Relaxed structures from a DFT study of SiH3N(CH3)2 adsorbed on Si-terminated tetragonal MoSi2(112) precovered with 16.9 Si per nm²

They can include metastable forms and reference structures, such as a clean host or a free molecule. Learned potentials proposed many of the starting structures, and made any amorphous part.

A slab (C2H9Mo24NSi82), relaxed in rev-vdW-DF2 with the first 48 atoms held:
118
Lattice="12.8556 0 0 -3.222 9.6417 0 0 0 30" pbc="T T F"
Si 3.178 3.18 6
Si 9.606 3.18 6
Si -0.039 6.394 6
Si 6.389 6.394 6
Si 3.172 9.608 6
Si 9.6 9.608 6
Si 5.609 2.397 6.673
Si 12.036 2.397 6.673
Si 2.392 5.611 6.673
Si 8.82 5.611 6.673
Si -0.825 8.825 6.673
Si 5.603 8.825 6.673
Mo 1.581 1.583 7.321
Mo 8.009 1.583 7.321
Mo 4.793 4.797 7.321
Mo 11.22 4.797 7.321
Mo 1.576 8.011 7.321
Mo 8.004 8.011 7.321
Si 3.982 0.769 7.968
Si 10.41 0.769 7.968
Si 0.765 3.983 7.968
Si 7.193 3.983 7.968
Si 3.977 7.197 7.968
Si 10.404 7.197 7.968
Si 3.196 3.199 8.641
Si 9.624 3.199 8.641
Si -0.02 6.413 8.641
Si 6.407 6.413 8.641
Si 3.191 9.627 8.641
Si 9.619 9.627 8.641
Mo 5.597 2.385 9.289
Mo 12.024 2.385 9.289
Mo 2.38 5.599 9.289
Mo 8.808 5.599 9.289
Mo -0.836 8.813 9.289
Mo 5.591 8.813 9.289
Si 1.57 1.571 9.937
Si 7.997 1.571 9.937
Si 4.781 4.785 9.937
Si 11.209 4.785 9.937
Si 1.564 7.999 9.937
Si 7.992 7.999 9.937
Si 4 0.787 10.609
Si 10.428 0.787 10.609
Si 0.784 4.001 10.609
Si 7.212 4.001 10.609
Si 3.995 7.215 10.609
Si 10.423 7.215 10.609
Mo 3.18 3.187 11.288
Mo 9.597 3.181 11.287
Mo -0.016 6.389 11.295
Mo 6.415 6.426 11.298
Mo 3.166 9.629 11.268
Mo 9.623 9.632 11.291
Si 5.573 2.416 11.893
Si 12.027 2.41 11.899
Si 2.376 5.602 11.919
Si -0.823 8.788 11.931
Si 5.598 8.824 11.926
Si 8.824 5.586 12.001
Si 1.63 7.983 12.448
Si 8.021 8.093 12.489
Si 1.605 1.593 12.567
Si 7.997 1.609 12.6
Si 4.775 4.831 12.604
Si 11.15 4.779 12.725
Mo 10.409 0.851 13.227
Mo 7.093 3.991 13.233
Mo -2.369 7.238 13.213
Mo 3.991 7.257 13.168
Mo 4.051 0.729 13.287
Mo 0.806 3.962 13.276
Si 3.202 3.167 13.844
Si 6.668 6.425 13.802
Si 3.204 9.6 13.758
Si 9.442 3.202 13.871
Si 0.026 6.368 13.867
Si 9.569 9.593 13.856
Si 11.636 2.917 14.535
Si 2.906 5.394 14.569
Si -1.073 9.258 14.609
Si 5.939 2.176 14.657
Si 5.371 9.438 14.669
Si 1.34 8.226 14.876
Si 8.691 7.356 14.995
Si 1.221 2.578 15.456
Si 5.967 4.674 15.512
Si 11.063 0.055 15.571
Si -1.721 6.479 15.645
Si 5.141 6.964 15.6
Si 3.445 1.633 15.737
Si 8.158 3.829 15.858
Si 0.471 4.904 15.983
Si 3.009 7.653 16.5
Si -0.611 8.325 16.761
Si -0.38 1.396 16.866
Si 6.867 2.118 16.89
Si 11.574 3.576 16.919
Si 4.402 9.556 16.949
Si 4.71 3.256 17.026
Si 9.754 5.106 17.008
Si 2.569 5.318 16.985
Si 6.469 8.364 17.003
Si 8.641 7.217 17.443
Si -2.633 9.037 17.69
H 1.732 2.162 18.972
H 3.521 0.439 19.252
N -2.254 9.316 19.636
Si 2.244 1.002 19.745
H -0.841 7.727 19.691
H 12.21 1.038 19.896
H 10.346 7.27 20.146
C -1.738 8.05 20.238
H 8.581 8.964 20.185
C 12.572 0.096 20.332
H 2.299 1.302 21.208
H -1.497 8.205 21.302
H 12.761 0.228 21.409

A slab (Mo24Si81), relaxed in rev-vdW-DF2 with the first 48 atoms held:
105
Lattice="12.8556 0 0 -3.222 9.6417 0 0 0 30" pbc="T T F"
Si 3.178 3.18 6
Si 9.606 3.18 6
Si -0.039 6.394 6
Si 6.389 6.394 6
Si 3.172 9.608 6
Si 9.6 9.608 6
Si 5.609 2.397 6.673
Si 12.036 2.397 6.673
Si 2.392 5.611 6.673
Si 8.82 5.611 6.673
Si -0.825 8.825 6.673
Si 5.603 8.825 6.673
Mo 1.581 1.583 7.321
Mo 8.009 1.583 7.321
Mo 4.793 4.797 7.321
Mo 11.22 4.797 7.321
Mo 1.576 8.011 7.321
Mo 8.004 8.011 7.321
Si 3.982 0.769 7.968
Si 10.41 0.769 7.968
Si 0.765 3.983 7.968
Si 7.193 3.983 7.968
Si 3.977 7.197 7.968
Si 10.404 7.197 7.968
Si 3.196 3.199 8.641
Si 9.624 3.199 8.641
Si -0.02 6.413 8.641
Si 6.407 6.413 8.641
Si 3.191 9.627 8.641
Si 9.619 9.627 8.641
Mo 5.597 2.385 9.289
Mo 12.024 2.385 9.289
Mo 2.38 5.599 9.289
Mo 8.808 5.599 9.289
Mo -0.836 8.813 9.289
Mo 5.591 8.813 9.289
Si 1.57 1.571 9.937
Si 7.997 1.571 9.937
Si 4.781 4.785 9.937
Si 11.209 4.785 9.937
Si 1.564 7.999 9.937
Si 7.992 7.999 9.937
Si 4 0.787 10.609
Si 10.428 0.787 10.609
Si 0.784 4.001 10.609
Si 7.212 4.001 10.609
Si 3.995 7.215 10.609
Si 10.423 7.215 10.609
Mo 3.176 3.188 11.289
Mo 9.601 3.183 11.29
Mo -0.021 6.385 11.291
Mo 6.415 6.421 11.295
Mo 3.169 9.629 11.268
Mo 9.626 9.635 11.317
Si 5.578 2.417 11.887
Si 12.017 2.41 11.909
Si 2.374 5.589 11.916
Si -0.824 8.794 11.92
Si 5.602 8.817 11.93
Si 8.816 5.59 12.008
Si 1.627 7.984 12.399
Si 1.629 1.592 12.523
Si 8.013 8.085 12.512
Si 8.003 1.607 12.589
Si 4.77 4.826 12.601
Si 11.133 4.784 12.737
Mo 10.409 0.832 13.241
Mo 7.092 3.992 13.232
Mo 3.973 7.248 13.168
Mo 4.056 0.716 13.268
Mo 0.802 3.945 13.313
Mo -2.352 7.268 13.259
Si 0.024 6.368 13.845
Si 6.621 6.432 13.805
Si 3.219 9.621 13.757
Si 3.204 3.139 13.865
Si 9.421 3.165 13.886
Si 9.601 9.614 13.888
Si 5.918 2.176 14.648
Si 11.609 2.992 14.586
Si 2.891 5.363 14.561
Si -0.898 9.035 14.625
Si 5.363 9.38 14.687
Si 1.512 8.115 14.801
Si 8.652 7.342 15.019
Si 1.112 2.001 15.133
Si 5.951 4.677 15.495
Si 11.034 0.03 15.614
Si 5.036 6.953 15.604
Si 3.42 1.532 15.743
Si -1.692 6.462 15.703
Si 8.115 3.765 15.877
Si 0.399 4.935 15.87
Si 2.928 7.648 16.667
Si 6.752 2.098 16.919
Si 11.587 3.606 16.934
Si -0.6 8.319 16.889
Si -0.442 1.414 16.956
Si 4.592 3.286 16.955
Si 9.711 5.079 17.007
Si 2.516 5.28 16.953
Si 6.418 8.31 16.999
Si 4.359 9.537 16.977
Si -2.754 8.949 17.44
Si 8.555 7.133 17.454
